Relaxed point defects in Cu2InAlTe4 (I-4)

Each is one defect in a periodic cell, named by the atoms that it adds and removes. Nearby atoms may have rearranged, and its site needn't be the most stable one. Unless it was free, the lattice is the bulk crystal's, which may come from another functional.

Hg in place of one Al atom (Al15Cu32HgIn16Te64, charge -1), relaxed in r2SCAN+rVV10:
128
Lattice="0 -12.2127 -12.1818 -12.2127 0 -12.1818 12.2127 0 -12.1818" pbc="T T T"
Cu -0.006 -9.164 -33.491
Te -1.616 -10.559 -32.031
In 0.038 -12.199 -30.456
Te 1.775 -10.695 -28.946
Te -4.45 -10.616 -28.871
Te -1.782 -7.636 -28.936
Al -6.098 -9.16 -27.411
Hg 0.002 -9.168 -27.423
Al 6.086 -9.169 -27.41
Al 0.005 -3.075 -27.413
Te -7.549 -10.823 -25.953
Te -1.517 -10.947 -25.881
Te 4.647 -10.819 -25.94
Te -4.657 -7.514 -25.94
Te 1.509 -7.388 -25.874
Te -1.436 -4.731 -25.942
Cu -6.111 -12.211 -24.352
In -3.037 -9.213 -24.391
In 3.033 -9.121 -24.383
Cu -6.1 -6.116 -24.359
In 3.055 -3.068 -24.371
Cu 0.001 -0.005 -24.358
Cu 0.013 -6.08 -24.314
Cu 6.108 -6.116 -24.349
Te -10.816 -10.763 -22.771
Te -4.719 -10.761 -22.76
Te 1.396 -10.764 -22.784
Te 7.499 -10.768 -22.775
Te -7.51 -7.557 -22.774
Te -1.407 -7.568 -22.786
Te 4.712 -7.564 -22.757
Te -4.706 -4.656 -22.776
Te -1.408 -1.452 -22.777
Te 1.401 -4.631 -22.738
Al 9.161 -12.209 -21.315
Cu -0.003 -9.165 -21.326
Cu 6.092 -9.18 -21.323
Cu -6.098 -9.148 -21.326
Al -3.049 -6.119 -21.331
Al 3.061 -6.105 -21.318
Cu 6.104 -3.056 -21.315
Cu -0.02 -3.046 -21.311
Al 3.051 -0.011 -21.319
Te -7.695 -10.559 -19.892
Te -1.614 -10.56 -19.86
Te 4.485 -10.562 -19.859
Te -10.608 -7.767 -19.851
Te -4.493 -7.768 -19.858
Te 1.609 -7.769 -19.863
Te 7.689 -7.767 -19.89
Te -7.719 -4.456 -19.86
Te -1.62 -4.451 -19.86
Te -4.502 -1.661 -19.861
Te 1.604 -1.672 -19.873
Te 4.495 -4.447 -19.848
Cu -9.128 -9.174 -18.308
Cu -3.056 -9.17 -18.265
Cu 3.05 -9.16 -18.266
Cu 9.12 -9.15 -18.302
In -6.111 -6.119 -18.276
In 0.001 -6.107 -18.288
In 6.114 -6.108 -18.282
In 12.165 -6.133 -18.268
Cu -9.166 -3.07 -18.263
Cu -3.054 -3.051 -18.268
Cu 3.044 -3.055 -18.267
Cu 9.161 -3.059 -18.266
In 6.092 -0.007 -18.283
Te -4.463 -10.618 -16.681
Te 1.649 -10.617 -16.684
Te -7.777 -7.712 -16.685
Te -1.656 -7.711 -16.685
Te 4.453 -7.709 -16.683
Te -10.566 -4.527 -16.691
Te -4.455 -4.505 -16.686
Te 1.645 -4.505 -16.679
Te 7.751 -4.495 -16.68
Te -7.766 -1.612 -16.683
Te -1.654 -1.591 -16.695
Te 4.455 -1.621 -16.68
Al -0.002 -9.163 -15.23
Cu -9.132 -6.09 -15.214
Cu -3.059 -6.111 -15.229
Cu 3.051 -6.108 -15.227
Cu 9.139 -6.085 -15.223
Al -6.108 -3.058 -15.225
Al 6.104 -3.057 -15.235
Al -0.014 -3.043 -15.233
Cu -9.162 -0.008 -15.227
Cu -3.088 -0.027 -15.227
Cu 3.062 -0.031 -15.227
Cu 9.155 -0.007 -15.226
Te -1.445 -10.823 -13.767
Te -4.673 -7.506 -13.771
Te 1.439 -7.504 -13.765
Te -7.53 -4.711 -13.764
Te -1.45 -4.713 -13.769
Te 4.668 -4.72 -13.768
Te -10.772 -1.406 -13.766
Te -4.688 -1.403 -13.766
Te 1.428 -1.386 -13.764
Te 7.539 -1.395 -13.765
In -3.061 -9.16 -12.191
In 3.054 -9.168 -12.189
Cu -0.01 -6.111 -12.176
In 3.042 -3.056 -12.209
In 9.163 -3.061 -12.205
In -3.06 -3.047 -12.192
Cu 6.092 -0.001 -12.177
Cu -0.021 -0.04 -12.136
Te -1.407 -7.563 -10.589
Te -4.711 -4.654 -10.594
Te 1.397 -4.66 -10.597
Te -7.508 -1.457 -10.595
Te -1.408 -1.485 -10.556
Te 4.696 -1.461 -10.595
Al -3.059 -6.101 -9.135
Al 3.04 -6.115 -9.133
Cu 0.011 -3.07 -9.127
Cu 6.102 -3.058 -9.139
Al -3.068 -0.007 -9.138
Al 3.039 0 -9.148
Te -1.611 -4.444 -7.686
Te -4.5 -1.666 -7.667
Te 1.613 -1.668 -7.676
In -0.006 -0.011 -6.104
In 6.101 -0.001 -6.096
Te -1.653 -1.61 -4.496

Hg in place of one Al atom (Al15Cu32HgIn16Te64, atomic moments summing to 0.8 μB), relaxed in r2SCAN+rVV10:
128
Lattice="0 -12.2127 -12.1818 -12.2127 0 -12.1818 12.2127 0 -12.1818" pbc="T T T"
Cu -0.007 -9.164 -33.495
Te -1.619 -10.557 -32.037
In 0.034 -12.2 -30.474
Te 1.77 -10.697 -28.947
Te -4.447 -10.619 -28.872
Te -1.782 -7.632 -28.938
Hg 0.001 -9.164 -27.44
Al 6.087 -9.171 -27.417
Al 0.002 -3.074 -27.42
Te -7.549 -10.824 -25.955
Te -1.511 -10.945 -25.877
Te 4.648 -10.823 -25.944
Te -4.659 -7.511 -25.942
Te 1.504 -7.389 -25.869
Te -1.437 -4.732 -25.946
In -3.043 -9.21 -24.395
In 3.038 -9.127 -24.388
Cu -6.101 -6.116 -24.361
Cu 6.108 -6.117 -24.351
Cu -0.001 -0.006 -24.36
Cu 0.011 -6.078 -24.315
Te -10.82 -10.762 -22.775
Te -4.725 -10.762 -22.762
Te 1.393 -10.764 -22.786
Te 7.497 -10.768 -22.777
Te -7.509 -7.56 -22.778
Te -1.405 -7.572 -22.787
Te 4.716 -7.566 -22.76
Te -4.708 -4.656 -22.779
Te -1.408 -1.457 -22.783
Te 1.398 -4.626 -22.74
Cu -0.004 -9.166 -21.326
Cu 6.093 -9.18 -21.324
Cu -6.101 -9.15 -21.327
Al -3.051 -6.117 -21.336
Al 3.059 -6.108 -21.323
Cu 6.102 -3.057 -21.316
Cu -0.023 -3.045 -21.312
Al 3.05 -0.013 -21.331
Te -7.699 -10.562 -19.894
Te -1.616 -10.56 -19.862
Te 4.484 -10.56 -19.861
Te -10.606 -7.77 -19.856
Te -4.493 -7.773 -19.862
Te 1.609 -7.773 -19.864
Te 7.69 -7.765 -19.892
Te -7.722 -4.453 -19.863
Te -1.62 -4.452 -19.86
Te 4.492 -4.446 -19.853
Te -4.501 -1.666 -19.863
Te 1.606 -1.673 -19.877
Cu -9.131 -9.177 -18.31
Cu -3.058 -9.171 -18.266
Cu 3.05 -9.162 -18.266
Cu 9.12 -9.149 -18.304
In -6.112 -6.118 -18.291
In 0 -6.111 -18.292
In 6.111 -6.108 -18.288
In 12.167 -6.133 -18.286
Cu -9.167 -3.07 -18.265
Cu -3.054 -3.052 -18.268
Cu 3.043 -3.055 -18.27
Cu 9.16 -3.06 -18.268
In 6.091 -0.009 -18.29
Te -4.464 -10.621 -16.686
Te 1.65 -10.62 -16.687
Te -7.779 -7.71 -16.689
Te -1.658 -7.712 -16.688
Te 4.453 -7.709 -16.686
Te -10.568 -4.531 -16.694
Te -4.453 -4.513 -16.691
Te 1.648 -4.509 -16.684
Te 7.751 -4.496 -16.685
Te -7.77 -1.606 -16.689
Te -1.653 -1.588 -16.698
Te 4.451 -1.62 -16.685
Al -0.003 -9.164 -15.235
Al 6.114 -9.16 -15.235
Cu -9.137 -6.094 -15.216
Cu -3.06 -6.115 -15.229
Cu 3.051 -6.111 -15.229
Cu 9.137 -6.086 -15.226
Al -6.11 -3.058 -15.245
Al 6.102 -3.057 -15.242
Al -0.012 -3.048 -15.241
Cu -9.164 -0.007 -15.227
Cu -3.082 -0.025 -15.227
Cu 3.059 -0.03 -15.231
Cu 9.153 -0.008 -15.229
Te -1.445 -10.825 -13.771
Te -4.675 -7.508 -13.774
Te 1.438 -7.505 -13.769
Te -7.529 -4.715 -13.768
Te -1.448 -4.716 -13.774
Te 4.669 -4.723 -13.772
Te -10.776 -1.404 -13.772
Te -4.689 -1.401 -13.77
Te 1.427 -1.389 -13.768
Te 7.537 -1.395 -13.769
In -3.061 -9.164 -12.199
In 3.052 -9.168 -12.197
Cu -0.009 -6.113 -12.178
In -9.163 -3.068 -12.202
In 3.045 -3.058 -12.217
In 9.159 -3.062 -12.214
In -3.056 -3.049 -12.204
Cu -6.112 -0.001 -12.172
Cu 6.092 -0.003 -12.18
Cu -0.021 -0.044 -12.137
Te -1.406 -7.566 -10.594
Te 1.396 -4.658 -10.602
Te -4.714 -4.649 -10.601
Te -7.508 -1.465 -10.603
Te -1.407 -1.49 -10.558
Te 4.696 -1.463 -10.599
Al 3.04 -0.003 -9.153
Al -3.059 -6.102 -9.148
Al 3.041 -6.114 -9.144
Cu 0.012 -3.072 -9.129
Cu 6.101 -3.059 -9.143
Al -3.068 -0.007 -9.142
Al 9.159 0 -9.143
Te -1.614 -4.443 -7.691
Te -4.5 -1.669 -7.671
Te 1.611 -1.67 -7.677
In -0.007 -0.01 -6.108
In 6.101 -0.003 -6.109
Te -1.657 -1.61 -4.5
